Relaxed surfaces of TaZr3N4 (Pm-3m)

Miller indices refer to the conventional cell with roughly a = 4.5 Å. A slab's termination, or an adsorbate's site, needn't be the most stable one. Unless it was free, the lattice is the bulk crystal's, which may come from another functional.

A (100) slab (12 N, 3 Ta and 9 Zr atoms), relaxed in r2SCAN with the first 8 atoms held:
24
Lattice="4.5346 0 0 0 4.5346 0 0 0 26.3365" pbc="T T F"
Ta 0 0 12.035
N 2.267 0 12.035
N 0 2.267 12.035
Zr 2.267 2.267 12.035
N 0 0 14.302
Zr 2.267 0 14.302
Zr 0 2.267 14.302
N 2.267 2.267 14.302
N 2.267 0 7.403
N 0 2.267 7.403
Zr 2.267 2.267 7.571
Ta 0 0 7.725
N 2.267 2.267 9.75
N 0 0 9.819
Zr 2.267 0 9.765
Zr 0 2.267 9.765
Ta 0 0 16.565
N 2.267 0 16.578
N 0 2.267 16.578
Zr 2.267 2.267 16.563
Zr 2.267 0 18.728
Zr 0 2.267 18.728
N 0 0 18.873
N 2.267 2.267 18.92

A (310) slab (32 N, 8 Ta and 24 Zr atoms), relaxed in r2SCAN with the first 24 atoms held:
64
Lattice="4.5346 0 0 0 14.3397 0 0 0 25.7548" pbc="T T F"
Ta 0 1.434 11.085
N 2.267 1.434 11.085
Zr 0 8.604 11.085
N 2.267 8.604 11.085
N 0 6.453 11.802
Zr 2.267 6.453 11.802
N 0 13.623 11.802
Zr 2.267 13.623 11.802
Zr 0 4.302 12.519
N 2.267 4.302 12.519
Ta 0 11.472 12.519
N 2.267 11.472 12.519
N 0 2.151 13.236
Zr 2.267 2.151 13.236
N 0 9.321 13.236
Zr 2.267 9.321 13.236
Zr 0 0 13.953
N 2.267 0 13.953
Ta 0 7.17 13.953
N 2.267 7.17 13.953
N 0 5.019 14.67
Zr 2.267 5.019 14.67
N 0 12.189 14.67
Zr 2.267 12.189 14.67
N 0 11.919 7.538
N 0 4.988 7.585
Zr 2.267 11.967 7.612
Zr 2.267 4.94 7.656
N 2.267 2.914 8.155
N 2.267 10.013 8.153
Zr 0 2.895 8.387
Ta 0 10.045 8.524
N 0 7.915 8.834
N 0 0.748 8.864
Zr 2.267 0.843 9.028
Zr 2.267 7.992 9.011
Ta 0 5.959 9.493
N 2.267 12.94 9.548
N 2.267 5.751 9.619
Zr 0 13.054 9.565
Zr 2.267 3.604 10.419
N 0 3.665 10.378
N 0 10.836 10.448
Zr 2.267 10.785 10.404
Ta 0 2.841 15.396
N 2.267 2.828 15.397
Zr 0 10.033 15.385
N 2.267 10.016 15.379
N 0 7.825 16.138
Zr 2.267 0.624 16.201
N 0 0.666 16.158
Zr 2.267 7.775 16.203
Zr 0 5.592 16.747
Ta 0 12.738 16.693
N 2.267 5.688 16.848
N 2.267 12.9 16.833
Zr 2.267 3.551 17.424
Zr 2.267 10.796 17.454
N 0 3.559 17.629
N 0 10.9 17.705
Ta 0 8.859 17.923
Zr 0 1.518 18.12
N 2.267 1.527 18.236
N 2.267 8.751 18.166
